Relaxed structures from a DFT study of the gas-phase ligand exchange Ir(C2H4)2Cp + Al(CH3)3 → Ir(C2H4)2(CH3) + Al(CH3)2Cp

They can include metastable forms and fragments. Learned potentials proposed many of the starting structures.

A free molecule (5 C, 11 H and 1 Ir atoms, singlet), relaxed in ωB97X-D3(BJ):
17
pbc="F F F"
Ir -0.614 0.173 -0.185
C -0.353 2.085 0.702
H -1.054 2.847 0.336
H -0.252 2.057 1.794
C 0.767 1.732 -0.111
H 1.714 1.42 0.347
H 0.896 2.205 -1.095
C 0.407 -1.06 -1.519
H 0.538 -0.577 -2.498
H 1.345 -1.438 -1.095
C -0.84 -1.68 -1.198
H -1.639 -1.684 -1.951
H -0.848 -2.552 -0.532
C -0.066 -0.747 1.498
H 0.402 -1.731 1.322
H 0.607 -0.14 2.127
H -1.012 -0.908 2.058

The reactants' complex (1 Al, 12 C, 22 H and 1 Ir atoms, singlet), relaxed in ωB97X-D3(BJ):
36
pbc="F F F"
Ir 0.605 -0.03 -0.974
C 1.144 -2.052 -1.302
H 2.191 -2.219 -1.029
H 0.878 -2.434 -2.291
C 0.171 -1.997 -0.262
H 0.478 -2.195 0.768
H -0.851 -2.315 -0.484
C -0.743 -0.298 -2.573
H -0.893 -1.343 -2.866
H -0.512 0.365 -3.413
C -1.46 0.209 -1.449
H -2.154 -0.446 -0.919
H -1.748 1.264 -1.42
C 2.398 0.627 0.151
H 2.852 0.046 0.953
C 2.759 0.587 -1.242
H 3.511 -0.062 -1.689
C 1.947 1.516 -1.941
H 1.962 1.701 -3.015
C 1.066 2.128 -0.989
H 0.321 2.893 -1.207
C 1.383 1.62 0.314
H 0.951 1.95 1.253
Al -0.93 0.002 1.396
C 0.461 -0.262 2.799
H 1.122 -1.13 2.627
H 1.113 0.603 3.009
H -0.075 -0.476 3.743
C -1.795 1.795 1.377
H -2.767 1.755 0.854
H -1.231 2.637 0.939
H -2.022 2.08 2.421
C -2.306 -1.421 1.551
H -1.892 -2.417 1.782
H -2.927 -1.134 2.421
H -3.008 -1.544 0.708

The products' complex (1 Al, 12 C, 22 H and 1 Ir atoms, singlet), relaxed in ωB97X-D3(BJ):
36
pbc="F F F"
Ir 0.783 -0.448 -0.697
C 2.049 -2.214 -0.313
H 3.031 -1.852 0.008
H 2.064 -2.876 -1.183
C 0.98 -2.256 0.577
H 1.102 -1.938 1.616
H 0.146 -2.941 0.411
C 0.301 -1.335 -2.56
H 0.9 -2.223 -2.783
H 0.286 -0.592 -3.363
C -0.817 -1.451 -1.696
H -1.062 -2.419 -1.249
H -1.695 -0.817 -1.875
C 1.821 0.541 0.994
H 2.564 -0.19 1.325
C 2.223 1.841 0.534
H 3.118 2.042 -0.058
C 1.291 2.789 0.945
H 1.296 3.848 0.681
C 0.304 2.147 1.735
H -0.555 2.633 2.204
C 0.59 0.773 1.779
H 0.208 0.069 2.523
Al -1.23 0.132 0.544
C 0.127 1.307 -1.599
H -0.749 1.191 -2.258
H -0.033 2.185 -0.961
H 0.995 1.552 -2.244
C -2.047 -1.323 1.593
H -2.704 -0.884 2.365
H -1.356 -2.012 2.102
H -2.704 -1.935 0.948
C -2.577 1.472 0.056
H -3.253 1.63 0.916
H -2.185 2.453 -0.25
H -3.212 1.102 -0.769
